Relaxed structures: amorphous SiO2/HfO2 with an oxide layer of 75% Tl and 25% Sn

Each slab has the added oxide between SiO2 below and HfO2 above. Learned potentials melted, quenched and relaxed it. DFT then relaxed only its middle, for up to 12 steps.

A slab (Hf24O103Si24Sn2Tl6), relaxed in r2SCAN:
159
Lattice="10.5 0 0 0 10.5 0 0 0 29" pbc="T T F"
O 3.676 7.601 5.135
O 3.082 10.198 5.269
O 2.122 2.226 5.431
O 2.661 4.949 5.425
O 5.307 5.463 5.35
O 0.123 4.007 5.627
O 5.762 9.239 5.641
Si 3.829 6.07 5.732
Si 4.127 9.036 5.814
O 0.396 0.261 5.859
O 7.866 4.524 5.884
O 7.292 7.121 5.875
O 8.358 9.813 5.939
Si 1.979 0.696 6.007
O 8.884 2.026 5.984
Si 1.704 3.715 5.988
Si 6.698 5.622 6.231
Si 9.169 3.607 6.309
Si 7.172 8.71 6.308
Si 9.377 0.523 6.437
O 3.804 6.419 7.315
O 4.008 9.13 7.43
O 2.336 0.606 7.602
O 1.901 3.538 7.591
O 6.119 5.39 7.783
O 9.402 3.874 7.894
O 7.287 8.563 7.941
O 9.405 0.626 8.064
O 8.967 6.445 8.178
Si 3.455 10.267 8.426
Si 4.685 5.792 8.506
Si 9.754 5.168 8.799
O 4.608 0.813 8.949
O 0.86 5.498 8.851
Si 8.414 7.812 8.852
Si 2.028 4.325 8.995
O 3.613 4.723 9.164
O 9.414 8.97 9.292
Si 8.787 0.006 9.398
O 7.231 0.32 9.472
O 2.746 9.58 9.711
O 5.013 6.752 9.772
Si 5.66 0.45 10.199
O 9.139 4.819 10.235
O 7.787 7.274 10.243
O 1.615 3.493 10.335
O 5.712 9.236 10.312
O 9.451 0.448 10.833
O 6.145 1.881 10.941
Si 5.201 7.865 10.932
Si 3.206 9.696 11.26
O 4.323 0.327 11.488
O 3.761 8.179 11.68
Si 8.961 4.606 11.806
Si 7.811 7.415 11.835
Si 1.382 3.56 11.957
Tl 4.787 4.455 12.124
O 7.877 3.479 12.175
O 6.202 7.388 12.169
O 1.895 9.91 12.182
O 8.504 8.814 12.324
Si 8.938 10.407 12.268
Si 6.858 2.188 12.356
O 10.403 4.153 12.377
O 1.407 2.022 12.528
O 8.535 6.079 12.451
O 2.435 4.484 12.72
O 7.705 0.824 12.78
Si 1.233 0.541 13.13
O 10.171 0.112 13.312
O 5.787 2.532 13.486
Tl 1.892 7.054 13.568
Tl 4.814 0.567 14.443
O 1.959 0.404 14.584
Tl 1.518 3.829 15.243
O 5.115 4.994 15.191
Tl 8.352 4.882 15.525
Tl 8.1 10.126 15.62
Sn 5.122 6.881 15.768
O 3.368 7.642 15.911
O 3.747 2.785 16.037
O 6.86 7.65 16.012
Si 5.115 3.654 16.132
O 10.411 1.766 16.174
O 6.572 2.964 16.215
O 10.348 8.935 16.192
Sn 0.971 0.056 16.258
O 1.786 1.242 17.773
O 4.967 4.019 17.791
O 5.085 6.572 17.794
O 8.664 6.609 17.828
O 1.791 9.276 17.793
O 8.511 1.33 17.949
O 8.681 3.852 17.905
O 1.513 6.695 17.881
O 5.122 1.431 18.014
O 1.566 3.788 17.975
O 5.107 9.064 17.969
O 8.472 9.124 18.006
Hf 10.303 2.498 18.114
Hf 3.288 7.808 18.131
Hf 10.294 7.858 18.08
Hf 3.355 2.521 18.234
Hf 6.907 2.491 18.249
Hf 6.89 7.812 18.213
Hf 1.535 5.23 19.422
Hf 8.656 5.214 19.434
O 10.418 1.06 19.549
Hf 5.075 5.226 19.468
Hf 1.68 10.439 19.5
Hf 5.114 10.439 19.451
Hf 8.576 10.46 19.487
O 3.342 6.327 19.593
O 6.842 6.314 19.612
O 3.343 1.086 19.744
O 10.33 6.34 19.681
O 6.848 1.042 19.768
O 6.789 3.791 19.834
O 10.418 9.026 19.793
O 3.425 3.788 19.873
O 10.328 3.802 19.899
O 3.295 9.011 19.877
O 6.831 9.025 19.923
O 1.6 4.92 21.566
O 5.102 4.923 21.567
O 8.591 4.921 21.569
O 1.598 10.168 21.561
O 5.098 10.171 21.556
O 8.589 10.17 21.558
O 1.603 2.391 21.755
O 5.099 2.394 21.76
O 8.598 2.394 21.757
O 1.601 7.641 21.757
O 5.104 7.641 21.76
O 8.6 7.641 21.757
Hf 3.351 3.507 22.048
Hf 10.351 3.508 22.046
Hf 3.353 8.755 22.041
Hf 6.851 8.757 22.041
Hf 10.35 8.756 22.043
Hf 6.849 3.511 22.051
Hf 1.6 0.918 23.144
Hf 5.099 0.917 23.144
Hf 8.597 0.92 23.143
Hf 1.602 6.171 23.149
Hf 5.103 6.17 23.154
Hf 8.6 6.171 23.153
O 3.351 4.873 23.523
O 6.848 4.874 23.531
O 10.352 4.874 23.521
O 3.353 10.121 23.514
O 6.846 10.124 23.515
O 10.343 10.123 23.514
O 3.348 2.063 23.573
O 6.849 2.066 23.574
O 10.351 2.064 23.567
O 3.352 7.315 23.572
O 6.853 7.319 23.576
O 10.351 7.316 23.572

A slab (Hf24O103Si24Sn2Tl6), relaxed in r2SCAN:
159
Lattice="10.5 0 0 0 10.5 0 0 0 29" pbc="T T F"
O 2.317 4.683 5.269
O 10.159 4.002 5.432
O 4.77 3.497 5.463
O 4.715 6.122 5.54
O 7.372 3.883 5.822
Si 3.841 4.795 5.862
O 1.594 2.268 6.043
Si 1.159 3.825 6.058
O 6.919 7.622 6.074
O 6.469 1.469 6.295
Si 6.066 3.047 6.346
O 2.811 0.039 6.416
Si 8.874 3.632 6.383
O 8.157 9.908 6.416
Si 5.41 7.195 6.55
O 4.389 8.449 6.618
O 8.982 2.022 6.677
O 9.612 7.793 6.83
Si 7.846 0.887 6.973
Si 8.081 8.376 6.958
Si 2.26 1.358 7.192
Si 3.17 9.232 7.309
O 3.602 4.779 7.461
O 1.856 8.238 7.476
O 1.033 4.197 7.645
O 8.996 4.578 7.706
O 5.712 3.369 7.918
O 3.384 2.216 8.004
Si 0.318 7.854 7.951
O 5.585 6.609 8.065
O 1.217 0.791 8.295
Si 4.162 3.597 8.403
O 7.567 8.204 8.517
O 7.768 0.681 8.558
Si 10.361 4.846 8.559
O 0.245 6.421 8.725
O 3.718 9.927 8.685
O 10.392 9.069 8.927
Si 6.742 6.907 9.186
O 7.623 3.077 9.439
O 7.776 5.735 9.611
O 5.592 1.264 9.71
Si 7.214 1.566 9.839
O 4.336 4.331 9.79
Si 0.89 0.862 9.896
Si 4.565 0.043 9.975
O 9.937 4.288 10.006
O 9.782 0.656 10.162
Si 8.278 4.316 10.212
Tl 2.694 7.602 10.326
Si 10.091 9.551 10.484
O 1.577 2.113 10.641
O 5.928 7.038 10.569
O 5.41 9.405 10.686
O 1.176 9.955 10.807
O 3.494 0.464 11.1
O 7.69 1.474 11.405
Si 4.061 4.446 11.357
O 2.862 5.519 11.551
O 9.274 8.674 11.556
Si 2.776 1.767 11.706
O 3.873 2.907 11.734
Si 5.591 8.153 11.697
O 8.02 4.089 11.78
O 5.168 4.961 12.419
O 4.252 7.797 12.527
Si 7.957 2.632 12.603
O 6.836 8.49 12.627
Tl 10.467 5.479 12.8
Si 8.403 8.519 13.04
O 2.311 1.655 13.232
O 6.591 2.557 13.45
Sn 3.425 6.107 13.481
O 9.277 2.671 13.552
O 2.375 4.317 13.743
O 8.681 7.195 13.921
O 8.681 9.83 13.916
O 1.777 6.941 14.098
Sn 5.623 4.099 14.255
Si 2.677 2.872 14.355
Tl 3.445 9.997 14.472
O 4.216 2.752 14.855
O 7.3 4.787 14.964
O 4.643 5.715 14.953
O 1.011 9.399 15.032
O 1.546 2.54 15.439
Hf 10.167 3.056 15.425
Hf 9.665 9.855 15.673
Tl 6.606 0.926 15.812
O 9.901 5.067 15.862
Hf 8.194 6.227 15.861
Hf 1.446 7.659 15.879
O 9.471 1.316 16.042
O 9.844 7.828 16.4
O 3.331 8.184 16.365
O 6.593 7.098 17.141
O 8.252 9.587 17.217
O 0.024 3.136 17.5
O 0.44 10.126 17.523
O 1.183 6.488 17.631
Hf 4.939 8.149 17.578
O 8.032 5.15 17.668
O 5.545 10.007 17.721
O 7.962 1.69 18.234
Hf 10.06 4.957 18.227
Hf 10.001 1.274 18.311
Hf 9.86 8.639 18.445
O 3.941 7.138 18.941
O 9.153 6.868 19.094
Hf 7.085 10.325 19.073
Tl 2.71 3.099 19.177
Hf 7.213 6.491 19.174
Tl 2.733 10.336 19.178
Hf 2.094 6.718 19.421
O 9.094 10.154 19.447
Hf 7.313 3.176 19.473
O 9.084 3.889 19.595
O 6.42 8.338 19.606
O 0.801 1.46 19.773
O 6.2 4.852 19.792
O 1.035 5.011 19.769
O 0.965 8.324 19.77
O 6.161 1.435 19.916
O 2.159 3.115 21.519
O 7.41 3.112 21.522
O 2.155 6.622 21.517
O 7.407 6.611 21.521
O 2.161 10.113 21.515
O 7.413 10.107 21.523
O 4.887 3.114 21.716
O 10.134 3.115 21.711
O 4.882 6.613 21.713
O 10.131 6.616 21.711
O 4.887 10.113 21.716
O 10.136 10.114 21.71
Hf 0.752 1.364 22
Hf 6.002 1.363 22.009
Hf 0.748 4.867 22.002
Hf 5.999 4.865 22.007
Hf 0.751 8.365 21.999
Hf 6 8.363 22.006
Hf 3.415 3.112 23.103
Hf 8.667 3.112 23.104
Hf 3.412 6.615 23.101
Hf 8.665 6.613 23.103
Hf 3.414 10.112 23.1
Hf 8.669 10.11 23.102
O 2.123 1.366 23.472
O 4.563 1.363 23.529
O 7.376 1.365 23.478
O 9.816 1.362 23.524
O 2.119 4.869 23.472
O 4.56 4.864 23.529
O 7.373 4.865 23.477
O 9.813 4.864 23.526
O 2.122 8.37 23.473
O 4.562 8.361 23.529
O 7.373 8.362 23.479
O 9.815 8.364 23.526

A slab (Hf24O103Si24Sn2Tl6), relaxed in r2SCAN:
159
Lattice="10.5 0 0 0 10.5 0 0 0 29" pbc="T T F"
O 1.498 8.148 5.072
O 4.139 8.991 5.201
O 9.318 9.075 5.173
O 6.758 9.815 5.441
O 3.448 6.298 5.492
Si 2.994 7.885 5.675
Si 0.307 8.926 5.863
O 0.81 10.486 5.966
Si 5.265 9.789 6.127
Si 8.231 9.89 6.1
O 5.073 0.924 6.302
O 8.931 0.849 6.491
O 4.364 3.748 6.532
O 0.397 2.699 6.744
Si 3.603 5.219 6.752
Si 0.012 1.104 6.854
Si 4.455 2.186 7.139
O 2.082 4.79 7.183
O 2.952 1.601 7.337
O 2.825 8.132 7.282
O 10.45 8.149 7.281
O 5.263 8.869 7.505
O 8.076 9.159 7.533
Si 1.056 3.74 7.853
O 4.382 6.175 7.86
O 8.307 6.559 7.952
Si 4.171 7.804 8.141
Si 9.045 8.014 8.111
O 0.596 0.721 8.352
O 5.297 2.321 8.538
Si 2.056 1.378 8.67
O 6.665 4.502 8.653
O 10.365 4.466 8.659
O 1.812 2.933 9.061
Si 7.456 5.833 9.178
Si 5.828 3.453 9.556
O 2.786 0.399 9.739
O 4.135 8.14 9.681
O 9.335 8.295 9.661
O 6.396 6.807 9.962
Si 9.768 4.161 10.141
O 9.597 2.52 10.219
O 8.505 5.177 10.235
O 4.507 4.068 10.275
Tl 6.631 10.279 10.488
O 6.767 2.929 10.81
Si 5.113 7.475 10.813
O 9.964 0.012 11.011
Si 9.565 8.909 11.149
Si 10.306 1.535 11.333
Si 2.573 0.522 11.355
O 4.083 6.379 11.447
O 1.423 1.662 11.454
O 0.017 4.427 11.576
Si 4.403 4.855 11.695
O 0.3 8.078 11.797
O 3.982 1.073 11.935
O 5.501 8.577 11.864
O 8.225 8.885 11.985
Si 6.844 3.536 12.347
O 2.171 9.763 12.269
O 5.896 4.844 12.367
O 3.435 4.073 12.74
O 9.854 2.124 12.792
Si 9.855 3.767 12.921
O 8.245 4.043 12.945
Si 1.343 8.496 12.969
O 6.161 2.421 13.335
Sn 4.177 2.364 13.367
O 2.416 7.485 13.531
Tl 4.382 8.991 13.966
Tl 7.908 9.7 14.138
O 0.099 4.334 14.2
O 0.399 9.007 14.248
O 3.336 1.703 14.955
Tl 3.464 5.937 15.209
O 0.112 6.65 15.457
Si 0.18 5.024 15.691
Si 0.312 8.258 15.713
Tl 7.845 2.244 15.809
Tl 7.611 6.629 15.87
O 1.617 4.601 16.325
O 5.6 3.333 16.382
O 9.298 4.564 16.431
O 5.537 0.084 16.533
O 9.477 8.786 16.486
Sn 4.439 1.713 16.587
O 1.595 8.58 16.632
O 3.666 3.003 18.023
O 3.537 0.526 18.066
O 7.232 5.607 18.121
O 7.217 8.351 18.073
O 7.488 0.41 18.21
O 0.31 3.003 18.207
O 7.447 3.114 18.245
O 3.864 5.528 18.18
O 3.958 8.428 18.175
O 0.327 0.047 18.262
O 0.315 5.604 18.306
Hf 2.173 9.512 18.309
Hf 8.974 9.574 18.326
Hf 5.6 4.215 18.352
Hf 1.999 4.279 18.407
Hf 5.639 9.585 18.362
Hf 9.142 4.228 18.523
O 1.924 8.006 19.619
O 9.23 8.001 19.565
Hf 0.324 1.57 19.709
Hf 7.38 1.694 19.749
Hf 3.886 6.908 19.653
Hf 7.271 6.912 19.669
Hf 3.707 1.693 19.782
O 5.508 2.769 19.785
Hf 0.333 6.801 19.833
O 2.046 2.808 19.968
O 9.133 2.753 20.035
O 5.604 8.013 19.973
O 5.525 0.249 20.063
O 5.593 5.492 20.13
O 2.121 0.221 20.17
O 9.076 0.218 20.184
O 2.108 5.498 20.162
O 9.015 5.504 20.183
O 0.328 1.375 21.839
O 3.813 1.367 21.833
O 7.333 1.369 21.838
O 0.33 6.624 21.833
O 3.829 6.62 21.837
O 7.311 6.623 21.838
O 0.323 4.101 22.036
O 3.822 4.091 22.02
O 7.318 4.096 22.026
O 0.328 9.347 22.026
O 3.826 9.343 22.028
O 7.33 9.347 22.036
Hf 2.076 5.214 22.317
Hf 5.568 5.216 22.321
Hf 9.071 5.212 22.319
Hf 2.077 10.464 22.319
Hf 5.576 10.458 22.317
Hf 9.08 10.465 22.325
Hf 0.324 2.628 23.422
Hf 3.82 2.627 23.414
Hf 7.321 2.63 23.416
Hf 0.328 7.88 23.416
Hf 3.825 7.876 23.421
Hf 7.324 7.876 23.422
O 2.072 1.336 23.794
O 5.571 1.336 23.781
O 9.078 1.338 23.796
O 2.078 3.778 23.845
O 5.568 3.776 23.845
O 9.066 3.777 23.844
O 2.078 6.587 23.788
O 5.571 6.584 23.799
O 9.073 6.586 23.785
O 2.075 9.028 23.846
O 5.575 9.026 23.848
O 9.08 9.026 23.848

A slab (Hf24O103Si24Sn2Tl6), relaxed in r2SCAN:
159
Lattice="10.5 0 0 0 10.5 0 0 0 29" pbc="T T F"
O 9.98 6.447 5.131
O 8.835 9.25 5.152
O 1.002 4.284 5.477
O 8.344 1.584 5.558
Si 9.176 7.733 5.77
O 4.013 0.08 5.933
O 3.7 4.014 5.895
O 8.813 4.104 5.873
O 5.351 8.254 5.925
O 2.123 1.965 5.998
Si 10.143 5.045 5.972
O 7.734 7.048 5.962
Si 8.335 0.041 6.081
O 6.27 3.27 6.143
Si 2.203 3.553 6.303
Si 7.845 2.907 6.394
O 1.362 9.98 6.357
O 6.756 10.362 6.42
O 5.545 5.747 6.513
Si 5.262 9.753 6.549
Si 2.582 0.539 6.585
Si 6.294 7.138 6.643
Si 5.084 4.227 6.711
O 10.095 8.07 7.066
O 9.394 0.018 7.336
Si 0.196 9.522 7.422
O 10.331 5.324 7.574
O 1.98 3.914 7.891
O 7.871 2.614 8.009
O 4.989 9.603 8.136
O 2.798 0.661 8.184
O 6.611 7.559 8.19
O 4.756 4.007 8.281
Si 0.583 4.335 8.621
O 10.26 2.956 8.793
O 0.914 9.46 8.87
Si 5.902 8.683 9.14
Si 8.789 2.49 9.35
Si 2.091 10.435 9.444
O 7.227 9.371 9.751
Si 4.854 4.153 9.87
O 8.588 1.029 10.014
O 0.936 5.186 9.951
Tl 8.056 6.257 10.229
O 3.208 9.619 10.209
O 4.718 2.585 10.277
O 5.081 7.97 10.337
O 3.497 4.844 10.431
O 6.079 4.973 10.444
O 1.465 0.912 10.559
O 8.437 3.476 10.61
O 2.492 7.231 10.668
Si 7.568 0.044 10.808
Si 2.213 5.659 10.86
Si 3.647 8.331 11.061
O 6.122 0.63 11.219
Si 5.046 1.783 11.615
O 1.772 3.008 11.935
Si 2.022 1.421 12.001
O 8.266 9.902 12.132
O 3.633 1.114 12.155
Si 8.826 3.581 12.21
O 10.107 4.553 12.253
O 1.922 5.459 12.48
O 3.662 8.572 12.625
O 5.622 2.747 12.731
O 9.126 2.137 12.904
Si 1.049 4.122 12.86
Tl 5.415 5.458 12.89
Tl 1.073 8.593 13.138
O 1.237 0.754 13.243
O 7.707 4.254 13.168
Si 7.977 10.057 13.736
O 6.826 0.661 14.018
Sn 7.024 2.637 14.218
O 0.858 3.522 14.336
Tl 4.287 10.266 14.375
O 7.59 8.723 14.53
Sn 10.397 1.708 14.579
O 9.344 10.385 14.642
O 5.539 3.37 15.255
Tl 3.293 7.19 15.535
O 8.603 2.469 15.569
Tl 0.029 5.83 15.968
O 0.974 1.118 16.13
O 5.703 6.137 16.074
O 8.334 6.881 16.264
Hf 8.601 9.074 16.325
Hf 5.035 4.28 16.858
Si 6.89 6.805 16.915
O 3.284 5.331 17.107
O 10.252 8.351 17.097
O 6.583 0.829 17.179
O 6.789 8.47 17.325
O 3.943 2.629 17.528
O 9.225 0.219 17.612
Hf 8.175 1.996 17.612
O 6.82 3.643 17.687
O 3.177 7.911 17.901
Hf 0.73 0.881 18.039
O 10.133 2.787 18.004
O 2.908 0.332 18.183
Hf 4.905 0.882 18.165
O 10.393 5.912 18.438
O 6.676 6.245 18.454
Hf 3.207 6.122 18.935
Hf 10.306 7.845 19.024
O 0.913 9.657 19.166
O 4.659 4.6 19.252
O 5.048 9.706 19.269
Hf 3.164 3.063 19.364
Hf 10.329 4.17 19.439
Hf 6.439 8.166 19.356
Hf 2.915 9.145 19.369
O 1.887 4.631 19.48
O 8.014 2.35 19.638
Hf 6.858 4.217 19.608
O 1.424 2.045 19.757
O 8.418 7.86 19.766
O 4.866 1.952 19.866
O 4.745 7.218 19.926
O 1.669 7.325 19.88
O 8.566 4.944 20.008
O 3.148 3.31 21.484
O 6.652 3.314 21.486
O 10.149 3.311 21.48
O 3.163 8.563 21.491
O 6.659 8.565 21.496
O 10.154 8.56 21.493
O 3.154 0.787 21.681
O 6.654 0.791 21.687
O 10.154 0.786 21.675
O 3.154 6.04 21.678
O 6.654 6.041 21.686
O 10.154 6.039 21.679
Hf 1.403 1.905 21.965
Hf 4.903 1.905 21.972
Hf 8.405 1.906 21.968
Hf 1.405 7.156 21.974
Hf 4.906 7.157 21.978
Hf 8.406 7.159 21.979
Hf 3.15 4.57 23.065
Hf 6.652 4.571 23.07
Hf 10.152 4.569 23.063
Hf 3.155 9.822 23.073
Hf 6.656 9.823 23.077
Hf 10.156 9.824 23.071
O 1.401 3.28 23.434
O 4.901 3.28 23.439
O 8.403 3.281 23.437
O 1.408 8.531 23.442
O 4.906 8.533 23.447
O 1.402 0.473 23.496
O 4.902 0.473 23.501
O 8.409 0.474 23.498
O 1.403 5.72 23.494
O 4.9 5.719 23.501
O 8.405 5.721 23.498
O 8.406 8.532 23.451

A slab (Hf24O103Si24Sn2Tl6), relaxed in r2SCAN:
159
Lattice="10.5 0 0 0 10.5 0 0 0 29" pbc="T T F"
O 6.786 10.088 5.14
O 9.535 0.22 5.346
O 4.285 0.281 5.333
O 1.712 0.873 5.269
O 4.627 8.132 5.4
O 4.343 5.45 5.647
O 7.779 2.079 5.7
O 3.583 2.873 5.692
O 2.183 6.984 5.715
Si 5.308 9.598 5.751
Si 8.001 0.454 5.878
Si 3.167 1.306 5.901
O 9.868 6.897 6.024
Si 0.483 0.132 6.08
Si 3.774 6.914 6.111
O 8.024 4.979 6.291
O 0.832 9.074 6.354
Si 4.42 4.039 6.475
Si 0.841 7.464 6.503
Si 7.532 3.424 6.623
O 5.934 3.531 6.682
Si 8.569 6.41 6.914
O 7.524 7.674 7.156
O 5.565 9.463 7.348
O 7.997 10.326 7.407
O 0.487 0.898 7.527
O 3.092 1.121 7.506
O 3.866 6.94 7.756
Si 7.041 9.083 7.91
O 8.294 2.97 7.975
O 3.903 4.361 7.989
O 1.005 6.893 8.027
O 9.058 6.115 8.424
Si 1.804 0.98 8.472
Si 3.947 5.738 8.862
Si 0.055 6.041 9.048
O 0.547 4.518 9.254
O 1.915 2.313 9.366
O 2 10.177 9.421
O 7.05 9.058 9.467
Si 8.385 2.707 9.586
O 9.901 2.176 9.709
O 5.326 5.91 9.727
Si 0.679 3.106 10.002
O 2.771 5.966 9.977
O 8.288 4.158 10.36
O 7.486 1.692 10.479
O 0.07 6.658 10.531
O 10.441 9.217 10.727
Si 1.498 9.643 10.856
Si 7.179 8.815 11.031
Si 5.535 6.406 11.263
O 8.339 7.727 11.272
O 2.372 8.315 11.32
Si 9.925 7.852 11.421
Si 2.656 6.684 11.459
O 5.865 7.975 11.459
O 0.832 3.028 11.626
O 7.414 10.137 11.848
O 1.479 0.397 11.914
Si 7.898 4.431 11.906
O 6.601 5.42 11.963
Si 7.786 1.262 12.129
O 4.143 6.334 12.093
O 9.434 1.209 12.331
Si 0.488 1.628 12.44
O 1.75 5.917 12.53
O 7.514 3.012 12.601
O 9.079 5.078 12.793
O 10.333 7.739 12.962
O 7.12 0.998 13.718
Hf 0.132 5.851 13.707
Tl 3.718 3.976 13.775
O 0.89 1.888 13.963
Tl 6.902 6.628 14.54
Sn 7.178 2.656 14.834
Tl 1.923 10.063 14.799
O 6.027 4.203 14.949
O 1.123 4.612 15.003
Tl 8.926 9.858 14.951
O 9.054 2.892 15.366
O 9.744 6.676 15.357
Tl 5.268 10.254 15.405
Hf 0.456 2.904 15.697
O 6.996 8.845 16.189
O 1.664 1.444 16.392
O 6.619 1.556 16.467
O 1.075 8.122 16.693
Si 10.327 7.102 16.776
Tl 7.167 5.096 17.446
O 0.285 5.921 17.791
O 9.112 7.555 17.799
O 0.584 3.284 17.889
Hf 7.366 8.617 18.083
O 3.33 10.294 18.088
O 8.634 10.37 18.09
O 3.131 3.278 18.242
O 8.3 3.1 18.257
O 2.978 6.653 18.284
Hf 7.294 1.393 18.352
Hf 1.862 1.499 18.366
Hf 2.071 8.617 18.423
O 0.829 10.217 18.381
Hf 1.855 4.883 18.575
O 5.94 7.402 18.681
O 6.235 10.044 18.93
O 5.54 4.873 19.296
O 5.642 1.814 19.457
Hf 9.693 3.282 19.669
Hf 4.495 6.612 19.67
Hf 9.769 6.672 19.728
Hf 9.84 10.262 19.721
Sn 4.507 10.443 19.73
O 0.425 1.622 19.846
Hf 4.45 3.339 19.757
O 0.7 8.153 19.793
O 0.543 4.919 20.041
O 8.544 8.468 20.14
O 3.542 8.566 20.1
O 3.172 1.446 20.187
O 8.46 1.414 20.209
O 3.154 4.984 20.245
O 8.525 5.087 20.161
O 9.664 3.247 21.836
O 4.413 3.251 21.84
O 4.413 6.749 21.838
O 9.662 6.745 21.837
O 4.413 10.248 21.839
O 9.662 10.245 21.837
O 1.885 3.247 22.035
O 7.135 3.246 22.034
O 1.885 6.748 22.033
O 7.134 6.746 22.032
O 1.885 10.248 22.034
O 7.134 10.246 22.032
Hf 2.997 1.498 22.323
Hf 8.247 1.496 22.319
Hf 2.998 5 22.323
Hf 8.248 4.996 22.319
Hf 2.999 8.498 22.321
Hf 8.247 8.497 22.319
Hf 0.41 3.246 23.422
Hf 5.662 3.246 23.424
Hf 0.41 6.746 23.422
Hf 5.661 6.746 23.422
Hf 0.411 10.245 23.423
Hf 5.661 10.246 23.423
O 1.556 1.496 23.846
O 4.364 1.5 23.797
O 6.806 1.496 23.845
O 9.613 1.499 23.794
O 1.554 4.997 23.845
O 4.364 5.003 23.798
O 6.806 4.995 23.844
O 9.614 4.998 23.795
O 1.556 8.497 23.846
O 4.364 8.499 23.798
O 6.807 8.496 23.842
O 9.613 8.497 23.794

A slab (Hf24O103Si24Sn2Tl6), relaxed in r2SCAN:
159
Lattice="10.5 0 0 0 10.5 0 0 0 29" pbc="T T F"
O 10.209 9.089 5.24
O 7.659 10.104 5.23
O 9.969 1.146 5.327
O 5.818 1.536 5.345
O 5.078 9.391 5.305
O 4.571 6.675 5.421
O 2.568 8.235 5.44
O 1.618 2.688 5.59
Si 6.171 0 5.806
O 4.926 4.071 5.792
O 2.42 5.132 5.831
Si 9.177 10.267 5.76
Si 4.148 8.184 5.894
O 7.561 3.459 5.979
Si 1.2 8.951 5.954
O 1.77 10.483 5.966
Si 0.911 1.338 6.096
Si 6.017 2.934 6.184
Si 4.015 5.354 6.209
Si 1.333 4.062 6.425
O 10.188 4.301 6.431
Si 8.727 3.839 7.069
O 0.701 8.116 7.258
O 6.209 0.022 7.436
O 9.097 10.41 7.4
O 4.386 8.223 7.517
O 0.667 1.459 7.696
O 5.759 2.565 7.755
O 4.184 5.686 7.818
O 1.819 3.884 7.946
O 8.077 5.046 7.93
O 8.884 2.545 8.042
Si 9.695 1.157 8.286
Si 5.887 1.155 8.546
Si 4.749 7.035 8.577
O 6.361 6.863 8.787
Si 0.97 7.788 8.793
O 0.872 6.101 8.989
O 4.389 0.78 9.194
Si 7.459 5.819 9.277
Si 1.422 4.572 9.382
O 2.293 8.396 9.421
O 10.256 8.432 9.6
O 10.061 0.91 9.812
O 6.836 1.33 9.854
O 4.469 7.408 10.094
O 0.584 3.368 10.238
O 6.614 4.798 10.216
O 8.465 6.701 10.218
O 2.664 4.917 10.351
Si 3.726 0.693 10.683
Si 3.235 8.204 10.714
O 2.224 1.375 10.759
Si 0.603 1.767 10.756
Si 9.489 7.797 10.87
O 3.51 9.674 11.26
Si 6.516 1.589 11.458
O 4.923 1.203 11.677
O 9.019 9.147 11.651
Si 6.122 4.658 11.771
Si 3.016 5.509 11.82
O 0.037 6.945 11.78
O 2.873 7.173 11.899
O 6.532 3.096 12.044
O 10.372 1.216 12.142
O 4.488 4.883 12.056
O 7.675 0.792 12.258
Si 9.144 0.064 12.509
O 6.871 5.616 12.771
O 1.787 5.202 12.856
Si 0.466 6.167 13.149
Sn 6.403 7.505 13.483
O 9.746 5.275 13.733
O 9.375 10.154 14.032
O 0.605 7.256 14.384
Tl 3.17 8.863 14.359
Tl 1.596 2.601 14.74
O 4.88 6.807 14.682
Tl 8.69 3.138 14.827
O 1.513 0.263 15.036
Tl 5.389 2.708 15.028
O 7.449 6.889 15.194
Sn 9.406 6.544 15.36
Hf 10.415 9.996 15.799
O 4.154 4.404 16.239
Hf 5.693 5.862 16.218
O 6.934 4.3 16.32
O 9.456 8.226 16.506
O 9.365 0.887 16.631
O 9.563 5.036 16.59
Tl 3.474 0.962 16.99
O 1.25 9.681 17.621
O 1.992 3.037 17.834
O 4.483 6.407 17.83
O 4.392 9.482 17.787
O 1.796 6.184 17.938
O 6.983 6.404 17.894
Hf 3.195 4.639 17.955
O 7.028 9.817 17.968
Hf 8.312 4.692 18.137
Tl 2.933 8.072 18.148
Hf 8.227 8.119 18.217
O 7.564 2.709 18.267
Hf 8.405 0.845 18.401
O 9.316 6.585 18.932
O 9.326 9.491 19.122
O 4.826 1.216 19.23
O 10.039 4.207 19.209
O 10.098 1.325 19.323
O 4.713 4.308 19.268
Hf 0.968 2.774 19.527
Hf 5.584 9.803 19.473
Hf 0.715 9.987 19.529
Hf 6.002 2.742 19.627
Hf 0.596 6.072 19.577
Hf 5.687 6.389 19.595
O 4.543 8.02 19.93
O 7.154 4.67 20.005
O 1.497 8.031 19.979
O 7.071 8.005 19.978
O 7.179 0.947 20.11
O 1.985 1.008 20.063
O 2 4.567 20.053
O 0.705 2.783 21.691
O 5.955 2.785 21.695
O 0.71 6.286 21.694
O 5.958 6.284 21.694
O 0.707 9.788 21.694
O 5.958 9.787 21.695
O 3.233 2.785 21.893
O 8.484 2.784 21.89
O 3.237 6.283 21.892
O 8.486 6.285 21.889
O 3.236 9.785 21.892
O 8.485 9.785 21.898
Hf 2.122 1.034 22.177
Hf 7.373 1.034 22.18
Hf 2.123 4.535 22.178
Hf 7.372 4.534 22.177
Hf 2.124 8.034 22.177
Hf 7.374 8.034 22.179
Hf 4.708 2.784 23.282
Hf 9.959 2.783 23.278
Hf 4.71 6.283 23.281
Hf 9.959 6.283 23.279
Hf 4.71 9.785 23.28
Hf 9.962 9.783 23.282
O 0.755 4.534 23.648
O 0.757 8.036 23.65
O 0.758 1.035 23.651
O 3.565 1.035 23.704
O 6.006 1.036 23.653
O 8.816 1.036 23.706
O 3.563 4.535 23.706
O 6.005 4.533 23.651
O 8.814 4.535 23.701
O 3.566 8.035 23.703
O 6.007 8.033 23.652
O 8.816 8.032 23.705
